Relaxed structures: Cmcm Fe3Al2Si4(010) on P63/mmc Ru(0001)

2 cells of Fe3Al2Si4(010) on 11 of Ru(0001), with [100] along [5-4-10]; the film is strained by +0.7% and −4.5% in the plane and +1.4% along its normal. The learned potential PET-MAD placed the film on the substrate, for up to three pairs of terminations. DFT then relaxed up to 6 Å on each side of the interface, with the rest of the substrate held and the rest of the film rigid, and the same atoms of each slab alone.

The interface (16 Al, 24 Fe, 66 Ru and 32 Si atoms), relaxed in r2SCAN+rVV10:
138
Lattice="-1.3496 7.0126 0 -9.4471 -2.3375 0 0 0 38.4" pbc="T T F"
Ru -9.446 -0.78 7.316
Ru -6.747 -0.78 7.316
Ru -4.048 -0.78 7.316
Ru -8.097 1.557 7.316
Ru -5.398 1.557 7.316
Ru -2.698 1.557 7.316
Ru -9.446 3.895 7.316
Ru -6.747 3.895 7.316
Ru -4.048 3.895 7.316
Ru -1.349 3.895 7.316
Ru -2.698 6.232 7.316
Ru -8.097 -1.558 9.368
Ru -9.447 0.78 9.368
Ru -6.748 0.779 9.368
Ru -4.049 0.78 9.368
Ru -1.349 0.779 9.368
Ru -8.097 3.117 9.368
Ru -5.398 3.117 9.368
Ru -2.699 3.117 9.368
Ru -6.748 5.455 9.368
Ru -4.049 5.455 9.368
Ru -1.349 5.455 9.368
Ru -9.448 -0.78 11.52
Ru -6.749 -0.78 11.52
Ru -4.049 -0.78 11.52
Ru -8.098 1.557 11.52
Ru -5.399 1.557 11.52
Ru -2.7 1.557 11.52
Ru -9.448 3.895 11.52
Ru -6.749 3.895 11.52
Ru -4.049 3.895 11.52
Ru -1.35 3.895 11.52
Ru -2.7 6.232 11.52
Ru -4.06 0.783 13.646
Ru -4.058 5.452 13.648
Ru -8.088 -1.569 13.666
Ru -9.442 0.782 13.66
Ru -6.748 0.769 13.686
Ru -1.347 0.787 13.653
Ru -8.106 3.118 13.652
Ru -5.408 3.111 13.656
Ru -2.706 3.109 13.651
Ru -1.338 5.45 13.664
Ru -6.751 5.454 13.659
Ru -4.063 3.883 15.742
Ru -2.688 6.237 15.734
Ru -9.421 -0.795 15.76
Ru -6.739 -0.753 15.816
Ru -4.073 -0.758 15.752
Ru -5.42 1.536 15.785
Ru -2.733 1.538 15.774
Ru -8.052 1.568 15.764
Ru -9.431 3.887 15.804
Ru -6.758 3.903 15.818
Ru -1.355 3.882 15.755
Ru -9.377 0.742 17.819
Ru -1.382 0.827 17.829
Ru -2.763 3.056 17.831
Ru -4.083 5.462 17.769
Ru -8.065 -1.586 17.931
Ru -4.103 0.747 17.906
Ru -8.048 3.058 17.884
Ru -5.457 3.079 17.871
Ru -6.722 5.476 17.874
Ru -1.342 5.458 17.878
Ru -6.732 0.701 18.671
Si -1.366 3.789 19.552
Si -2.823 6.321 19.597
Al -4.201 4.125 19.808
Si -6.454 -1.374 20.006
Si -6.636 2.67 20.019
Al -9.72 3.809 19.992
Al -9.186 -0.423 20.058
Al -2.791 1.527 20.129
Fe -4.985 0.88 21.43
Fe -7.292 0.353 21.489
Fe -1.05 0.102 21.575
Fe -1.782 3.395 21.633
Fe -7.993 3.812 21.601
Fe -5.698 4.31 21.586
Si -3.229 -0.63 21.752
Si -9.093 1.768 21.814
Si -8.328 -1.727 21.999
Si -3.961 2.904 21.962
Si -5.772 -1.135 22.479
Si -6.499 2.33 22.616
Si -2.101 5.269 22.833
Si -1.452 1.735 22.973
Si -3.938 1.073 23.531
Si -8.378 0.098 23.563
Si -9.076 3.531 23.612
Si -4.611 4.649 23.574
Fe -9.358 -1.994 24.01
Fe -2.275 -0.341 23.957
Fe -6.148 0.555 23.954
Fe -10.049 1.497 23.989
Fe -2.975 3.173 24.001
Fe -6.848 4.137 23.999
Al -7.175 -1.47 25.107
Al -4.475 -0.852 25.108
Al -7.824 2.029 25.107
Al -5.152 2.651 25.084
Si -1.434 1.758 25.268
Si -2.108 5.265 25.268
Si -6.158 0.591 26.366
Si -6.832 4.098 26.366
Al -9.218 -2.01 26.539
Al -2.428 -0.318 26.539
Al -9.893 1.497 26.539
Al -3.102 3.188 26.539
Fe -7.004 -1.48 27.626
Fe -4.642 -0.847 27.626
Fe -1.437 1.756 27.596
Fe -7.679 2.026 27.626
Fe -5.317 2.659 27.626
Fe -2.112 5.263 27.596
Si -8.682 -0.033 28.04
Si -3.639 1.214 28.041
Si -9.357 3.473 28.04
Si -4.313 4.72 28.041
Si -6.16 0.59 28.701
Si -6.835 4.096 28.701
Si -1.101 0.004 29.219
Si -1.775 3.51 29.219
Si -8.05 -1.725 29.732
Si -3.599 -0.6 29.735
Si -8.725 1.781 29.732
Si -4.274 2.907 29.735
Fe -5.823 -1.163 30.061
Fe -9.672 -0.254 30.057
Fe -2.647 1.438 30.06
Fe -6.498 2.343 30.061
Fe -10.347 3.252 30.057
Fe -3.321 4.944 30.06
Al -7.455 0.246 31.145
Al -4.868 0.938 31.146
Al -8.13 3.752 31.145
Al -5.543 4.444 31.146

The strained slab of Cmcm Fe3Al2Si4(010) alone (16 Al, 24 Fe and 32 Si atoms), relaxed in r2SCAN+rVV10:
72
Lattice="-1.3496 7.0126 0 -9.4471 -2.3375 0 0 0 25.6" pbc="T T F"
Si -1.012 0.018 6.706
Si -1.871 3.463 6.706
Al -9.538 -0.257 7.917
Al -2.792 1.401 7.918
Al -10.201 3.198 7.903
Al -3.479 4.958 7.903
Si -6.286 -1.381 8.057
Si -6.046 2.524 8.057
Fe -7.993 3.602 9.122
Fe -5.687 4.554 9.122
Fe -1.048 0.009 9.219
Fe -7.347 0.316 9.169
Fe -4.984 0.828 9.169
Fe -1.835 3.471 9.219
Si -8.305 -1.819 9.502
Si -3.21 -0.515 9.532
Si -9.121 1.658 9.532
Si -4.026 2.963 9.502
Si -5.804 -1.149 10.35
Si -6.527 2.293 10.35
Si -1.442 1.74 10.519
Si -2.117 5.247 10.502
Si -8.383 0.027 11.221
Si -3.947 1.117 11.221
Si -9.051 3.501 11.205
Si -4.629 4.655 11.205
Fe -9.33 -2.026 11.603
Fe -2.254 -0.317 11.638
Fe -10.077 1.459 11.639
Fe -3.001 3.169 11.602
Fe -6.84 4.078 11.647
Fe -6.165 0.572 11.68
Al -7.184 -1.515 12.756
Al -4.468 -0.855 12.772
Al -7.863 1.999 12.773
Al -5.148 2.659 12.755
Si -1.44 1.74 12.913
Si -2.115 5.247 12.913
Si -6.164 0.573 14.01
Si -6.839 4.08 14.01
Al -9.225 -2.028 14.183
Al -2.434 -0.336 14.183
Al -9.899 1.479 14.183
Al -3.109 3.17 14.183
Fe -1.444 1.738 15.24
Fe -2.119 5.245 15.24
Fe -7.011 -1.498 15.27
Fe -4.648 -0.865 15.27
Fe -7.685 2.008 15.27
Fe -5.323 2.641 15.27
Si -8.689 -0.051 15.684
Si -3.645 1.196 15.685
Si -9.364 3.455 15.684
Si -4.32 4.702 15.685
Si -6.167 0.572 16.345
Si -6.842 4.078 16.345
Si -1.107 -0.014 16.863
Si -1.782 3.492 16.863
Si -8.056 -1.743 17.376
Si -3.605 -0.618 17.379
Si -8.731 1.763 17.376
Si -4.28 2.889 17.379
Fe -5.83 -1.181 17.705
Fe -9.679 -0.272 17.701
Fe -2.653 1.42 17.704
Fe -6.505 2.325 17.705
Fe -10.353 3.234 17.701
Fe -3.328 4.926 17.704
Al -7.462 0.228 18.789
Al -4.875 0.92 18.79
Al -8.137 3.734 18.789
Al -5.55 4.426 18.79

The interface (16 Al, 24 Fe, 66 Ru and 32 Si atoms), relaxed in r2SCAN+rVV10:
138
Lattice="-1.3496 7.0126 0 -9.4471 -2.3375 0 0 0 38.4" pbc="T T F"
Ru -9.446 -0.78 7.496
Ru -6.747 -0.78 7.496
Ru -4.048 -0.78 7.496
Ru -8.097 1.557 7.496
Ru -5.398 1.557 7.496
Ru -2.698 1.557 7.496
Ru -9.446 3.895 7.496
Ru -6.747 3.895 7.496
Ru -4.048 3.895 7.496
Ru -1.349 3.895 7.496
Ru -2.698 6.232 7.496
Ru -8.097 -1.558 9.549
Ru -9.447 0.78 9.549
Ru -6.748 0.779 9.549
Ru -4.049 0.78 9.549
Ru -1.349 0.779 9.549
Ru -8.097 3.117 9.549
Ru -5.398 3.117 9.549
Ru -2.699 3.117 9.549
Ru -6.748 5.455 9.549
Ru -4.049 5.455 9.549
Ru -1.349 5.455 9.549
Ru -9.448 -0.78 11.7
Ru -6.749 -0.78 11.7
Ru -4.049 -0.78 11.7
Ru -8.098 1.557 11.7
Ru -5.399 1.557 11.7
Ru -2.7 1.557 11.7
Ru -9.448 3.895 11.7
Ru -6.749 3.895 11.7
Ru -4.049 3.895 11.7
Ru -1.35 3.895 11.7
Ru -2.7 6.232 11.7
Ru -8.089 -1.559 13.842
Ru -9.451 0.776 13.833
Ru -6.74 0.765 13.832
Ru -4.051 0.763 13.833
Ru -1.347 0.759 13.834
Ru -8.095 3.121 13.836
Ru -5.402 3.122 13.842
Ru -2.72 3.12 13.847
Ru -6.741 5.456 13.841
Ru -1.358 5.454 13.83
Ru -4.052 5.455 13.857
Ru -9.459 -0.791 15.944
Ru -8.077 1.547 15.912
Ru -2.684 1.542 15.941
Ru -5.378 1.563 15.925
Ru -1.369 3.886 15.929
Ru -6.737 -0.789 16
Ru -4.039 -0.78 16.026
Ru -9.435 3.904 15.965
Ru -6.75 3.899 15.987
Ru -4.08 3.92 15.983
Ru -2.715 6.225 16.004
Ru -9.454 0.785 17.958
Ru -6.707 0.8 17.999
Ru -1.341 0.81 18.023
Ru -4.045 0.864 18.015
Ru -8.108 3.083 18.008
Ru -2.705 3.083 18.047
Ru -1.293 5.402 17.972
Ru -8.135 -1.517 18.057
Ru -5.483 3.07 18.054
Ru -6.817 5.391 18.149
Ru -4.025 5.548 18.298
Si -4.455 -0.318 19.931
Si -4.275 3.775 19.911
Al -8.025 0.91 20.052
Al -1.211 2.571 20.063
Al -8.606 4.444 20.072
Al -2.008 6.203 20.079
Fe -5.747 1.471 21.121
Fe -8.94 -1.175 21.23
Fe -3.382 2.058 21.2
Fe -9.672 2.382 21.167
Fe -6.422 4.882 21.219
Fe -4.091 5.64 21.279
Si -6.726 -0.601 21.555
Si -7.463 2.871 21.567
Si -2.389 4.156 21.611
Si -1.694 0.66 21.658
Si -4.913 3.504 22.244
Si -4.26 0.026 22.299
Si -9.29 0.612 22.523
Si -9.963 4.105 22.568
Si -6.776 1.223 23.231
Si -2.345 2.33 23.28
Si -7.487 4.707 23.261
Si -3.008 5.833 23.304
Fe -7.758 -0.815 23.647
Fe -0.672 0.877 23.689
Fe -4.57 1.782 23.661
Fe -8.462 2.652 23.656
Fe -1.364 4.368 23.666
Fe -5.252 5.256 23.667
Al -5.569 -0.309 24.773
Al -2.914 0.338 24.789
Al -6.247 3.195 24.781
Al -3.585 3.838 24.79
Si -9.297 0.591 24.915
Si -9.968 4.105 24.927
Si -4.572 1.767 26.055
Si -5.247 5.273 26.055
Al -7.617 -0.829 26.198
Al -0.857 0.854 26.197
Al -8.292 2.678 26.198
Al -1.532 4.36 26.197
Fe -5.415 -0.306 27.315
Fe -3.06 0.329 27.314
Fe -9.299 0.596 27.269
Fe -6.09 3.201 27.315
Fe -3.735 3.835 27.314
Fe -9.974 4.102 27.269
Si -7.084 1.149 27.712
Si -2.066 2.383 27.711
Si -7.758 4.656 27.712
Si -2.741 5.889 27.711
Si -4.575 1.764 28.4
Si -5.25 5.271 28.4
Si -8.963 -1.158 28.648
Si -9.638 2.349 28.648
Si -6.46 -0.536 29.422
Si -2.018 0.561 29.422
Si -7.135 2.97 29.422
Si -2.693 4.068 29.422
Fe -4.237 0.012 29.775
Fe -8.129 0.935 29.752
Fe -1.019 2.598 29.753
Fe -4.912 3.518 29.775
Fe -8.804 4.441 29.752
Fe -1.694 6.104 29.753
Al -5.884 1.425 30.853
Al -3.264 2.107 30.856
Al -6.559 4.932 30.853
Al -3.939 5.613 30.856
Si -8.95 -1.152 30.988
Si -9.624 2.354 30.988

The strained slab of Cmcm Fe3Al2Si4(010) alone (16 Al, 24 Fe and 32 Si atoms), relaxed in r2SCAN+rVV10:
72
Lattice="-1.3496 7.0126 0 -9.4471 -2.3375 0 0 0 24" pbc="T T F"
Si -3.827 0.179 6.489
Si -5.324 3.338 6.489
Al -7.977 0.919 6.596
Al -1.173 2.598 6.595
Al -8.655 4.424 6.611
Al -1.845 6.106 6.611
Fe -3.412 2.217 7.65
Fe -9.004 -1.179 7.655
Fe -5.739 1.3 7.651
Fe -9.593 2.359 7.654
Fe -6.443 5.012 7.693
Fe -4.057 5.519 7.693
Si -1.799 0.627 8.03
Si -7.352 2.89 8.031
Si -6.819 -0.645 8.067
Si -2.332 4.162 8.066
Si -4.24 -0.02 8.833
Si -4.911 3.537 8.832
Si -9.299 0.59 9.053
Si -9.974 4.096 9.061
Si -6.788 1.188 9.732
Si -2.363 2.329 9.731
Si -7.465 4.72 9.746
Si -3.036 5.81 9.746
Fe -0.722 0.855 10.112
Fe -8.43 2.662 10.112
Fe -1.338 4.378 10.15
Fe -7.814 -0.862 10.15
Fe -4.576 1.759 10.163
Fe -5.25 5.265 10.206
Al -5.578 -0.315 11.287
Al -2.901 0.332 11.268
Al -6.251 3.185 11.27
Al -3.574 3.832 11.286
Si -9.299 0.589 11.412
Si -9.974 4.096 11.414
Si -4.574 1.759 12.545
Si -5.249 5.266 12.545
Al -7.619 -0.836 12.689
Al -0.858 0.846 12.687
Al -8.294 2.67 12.689
Al -1.533 4.353 12.687
Fe -5.417 -0.313 13.806
Fe -3.062 0.321 13.805
Fe -9.301 0.588 13.759
Fe -6.092 3.193 13.806
Fe -3.737 3.828 13.805
Fe -9.975 4.095 13.759
Si -7.085 1.142 14.202
Si -2.068 2.375 14.202
Si -7.76 4.648 14.202
Si -2.742 5.881 14.202
Si -4.576 1.756 14.89
Si -5.251 5.263 14.89
Si -8.964 -1.165 15.138
Si -9.639 2.341 15.138
Si -6.462 -0.544 15.913
Si -2.019 0.554 15.912
Si -7.136 2.962 15.913
Si -2.694 4.06 15.912
Fe -8.13 0.927 16.243
Fe -1.021 2.59 16.244
Fe -8.805 4.434 16.243
Fe -1.695 6.097 16.244
Fe -4.239 0.004 16.265
Fe -4.914 3.51 16.265
Al -5.885 1.418 17.344
Al -3.265 2.099 17.347
Al -6.56 4.924 17.344
Al -3.94 5.605 17.347
Si -8.951 -1.16 17.478
Si -9.626 2.346 17.478

The interface (16 Al, 24 Fe, 66 Ru and 32 Si atoms), relaxed in r2SCAN+rVV10:
138
Lattice="-1.3496 7.0126 0 -9.4471 -2.3375 0 0 0 38.4" pbc="T T F"
Ru -9.446 -0.78 7.115
Ru -6.747 -0.78 7.115
Ru -4.048 -0.78 7.115
Ru -8.097 1.557 7.115
Ru -5.398 1.557 7.115
Ru -2.698 1.557 7.115
Ru -9.446 3.895 7.115
Ru -6.747 3.895 7.115
Ru -4.048 3.895 7.115
Ru -1.349 3.895 7.115
Ru -2.698 6.232 7.115
Ru -8.097 -1.558 9.168
Ru -9.447 0.78 9.168
Ru -6.748 0.779 9.168
Ru -4.049 0.78 9.168
Ru -1.349 0.779 9.168
Ru -8.097 3.117 9.168
Ru -5.398 3.117 9.168
Ru -2.699 3.117 9.168
Ru -6.748 5.455 9.168
Ru -4.049 5.455 9.168
Ru -1.349 5.455 9.168
Ru -9.448 -0.78 11.319
Ru -6.749 -0.78 11.319
Ru -4.049 -0.78 11.319
Ru -8.098 1.557 11.319
Ru -5.399 1.557 11.319
Ru -2.7 1.557 11.319
Ru -9.448 3.895 11.319
Ru -6.749 3.895 11.319
Ru -4.049 3.895 11.319
Ru -1.35 3.895 11.319
Ru -2.7 6.232 11.319
Ru -6.775 0.767 13.432
Ru -5.395 3.13 13.447
Ru -8.112 -1.561 13.476
Ru -9.464 0.773 13.491
Ru -4.047 0.78 13.451
Ru -1.339 0.775 13.476
Ru -8.112 3.119 13.457
Ru -2.687 3.12 13.451
Ru -6.773 5.449 13.457
Ru -4.035 5.459 13.453
Ru -1.352 5.453 13.473
Ru -4.065 -0.809 15.541
Ru -8.135 1.564 15.549
Ru -5.448 1.561 15.484
Ru -6.762 3.881 15.548
Ru -6.784 -0.786 15.634
Ru -9.433 -0.742 15.633
Ru -2.677 1.56 15.571
Ru -9.458 3.912 15.614
Ru -3.99 3.916 15.553
Ru -2.665 6.241 15.624
Ru -1.306 3.915 15.654
Ru -4.189 0.784 17.493
Ru -5.28 3.075 17.509
Ru -6.868 0.798 17.626
Ru -6.687 5.368 17.629
Ru -4.091 5.594 17.63
Ru -1.275 0.795 17.68
Ru -8.187 3.08 17.661
Ru -2.531 3.06 17.694
Ru -8.124 -1.519 17.802
Ru -1.31 5.426 17.794
Ru -9.439 0.796 18.425
Al -5.601 -0.08 19.479
Al -3.007 0.526 19.474
Al -6.488 3.446 19.457
Al -3.888 4.011 19.452
Fe -1.583 4.549 20.246
Fe -7.905 -0.605 20.251
Fe -0.819 1.013 20.285
Fe -8.668 2.933 20.285
Fe -4.746 1.976 20.431
Fe -5.419 5.474 20.479
Si -7.017 1.435 20.74
Si -2.469 2.522 20.751
Si -7.684 4.96 20.82
Si -3.158 5.995 20.802
Si -9.466 0.804 21.034
Si -10.146 4.311 21.381
Si -4.396 0.226 21.805
Si -5.091 3.721 21.807
Si -6.91 -0.363 22.429
Si -1.859 0.845 22.415
Si -7.627 3.099 22.419
Si -2.578 4.317 22.428
Fe -9.119 -0.838 22.79
Fe -5.937 1.675 22.826
Fe -3.551 2.273 22.826
Fe -9.814 2.452 22.787
Fe -6.615 5.159 22.856
Fe -4.221 5.802 22.852
Al -8.837 4.646 23.911
Al -2.001 6.318 23.913
Al -8.133 1.132 23.954
Al -1.356 2.817 23.954
Si -4.412 0.219 24.122
Si -5.077 3.728 24.122
Si -9.127 -0.945 25.232
Si -9.802 2.561 25.232
Al -6.086 1.662 25.372
Al -3.403 2.285 25.372
Al -6.761 5.168 25.372
Al -4.077 5.791 25.372
Fe -4.408 0.22 26.426
Fe -5.083 3.726 26.426
Fe -8.3 1.124 26.473
Fe -1.19 2.824 26.474
Fe -8.974 4.63 26.473
Fe -1.864 6.33 26.474
Si -6.633 -0.326 26.874
Si -2.182 0.768 26.873
Si -7.307 3.18 26.874
Si -2.857 4.274 26.873
Si -9.13 -0.949 27.609
Si -9.805 2.557 27.609
Si -4.745 1.973 27.795
Si -5.42 5.479 27.795
Si -7.26 1.356 28.574
Si -2.231 2.592 28.573
Si -7.934 4.862 28.574
Si -2.906 6.098 28.573
Fe -5.563 -0.105 28.898
Fe -3.249 0.547 28.896
Fe -9.468 0.806 28.943
Fe -6.238 3.402 28.898
Fe -3.924 4.053 28.896
Fe -10.143 4.312 28.943
Si -4.737 1.975 30.131
Si -5.412 5.481 30.131
Al -7.712 -0.605 30.178
Al -1.104 1.044 30.175
Al -8.387 2.902 30.178
Al -1.779 4.55 30.175
Si -9.468 0.801 31.307
Si -10.143 4.307 31.307

The strained slab of Cmcm Fe3Al2Si4(010) alone (16 Al, 24 Fe and 32 Si atoms), relaxed in r2SCAN+rVV10:
72
Lattice="-1.3496 7.0126 0 -9.4471 -2.3375 0 0 0 25.6" pbc="T T F"
Al -5.709 -0.116 6.766
Al -3.086 0.564 6.766
Al -6.383 3.39 6.766
Al -3.761 4.07 6.766
Fe -4.735 1.977 7.842
Fe -5.41 5.483 7.842
Fe -7.943 -0.624 7.877
Fe -0.853 1.072 7.877
Fe -8.617 2.883 7.877
Fe -1.527 4.578 7.877
Si -6.956 1.422 8.208
Si -2.514 2.532 8.209
Si -7.63 4.928 8.208
Si -3.189 6.038 8.209
Si -9.459 0.808 8.809
Si -10.133 4.315 8.809
Si -4.397 0.224 9.216
Si -5.072 3.73 9.216
Si -6.912 -0.396 9.897
Si -1.883 0.843 9.898
Si -7.587 3.111 9.897
Si -2.558 4.35 9.898
Fe -9.121 -0.945 10.334
Fe -5.918 1.659 10.298
Fe -3.552 2.294 10.298
Fe -9.796 2.562 10.334
Fe -6.593 5.165 10.298
Fe -4.227 5.801 10.298
Al -8.132 1.126 11.414
Al -1.339 2.828 11.416
Al -8.807 4.633 11.414
Al -2.014 6.335 11.416
Si -4.398 0.222 11.569
Si -5.073 3.729 11.569
Si -9.119 -0.943 12.706
Si -9.793 2.564 12.706
Al -6.078 1.664 12.846
Al -3.394 2.287 12.847
Al -6.752 5.17 12.846
Al -4.069 5.793 12.847
Fe -4.399 0.222 13.9
Fe -8.291 1.126 13.947
Fe -1.181 2.826 13.948
Fe -5.074 3.729 13.9
Fe -8.966 4.633 13.947
Fe -1.856 6.333 13.948
Si -6.624 -0.324 14.349
Si -2.173 0.77 14.348
Si -7.299 3.182 14.349
Si -2.848 4.277 14.348
Si -9.122 -0.947 15.083
Si -9.797 2.56 15.083
Si -4.737 1.975 15.27
Si -5.411 5.482 15.27
Si -7.251 1.358 16.049
Si -2.223 2.594 16.047
Si -7.926 4.864 16.049
Si -2.897 6.1 16.047
Fe -5.554 -0.102 16.373
Fe -3.24 0.549 16.37
Fe -9.459 0.808 16.417
Fe -6.229 3.404 16.373
Fe -3.915 4.056 16.37
Fe -10.134 4.314 16.417
Al -1.095 1.046 17.65
Si -4.729 1.977 17.605
Al -1.77 4.552 17.65
Si -5.403 5.483 17.605
Al -7.703 -0.602 17.653
Al -8.378 2.904 17.653
Si -9.46 0.803 18.782
Si -10.134 4.309 18.782
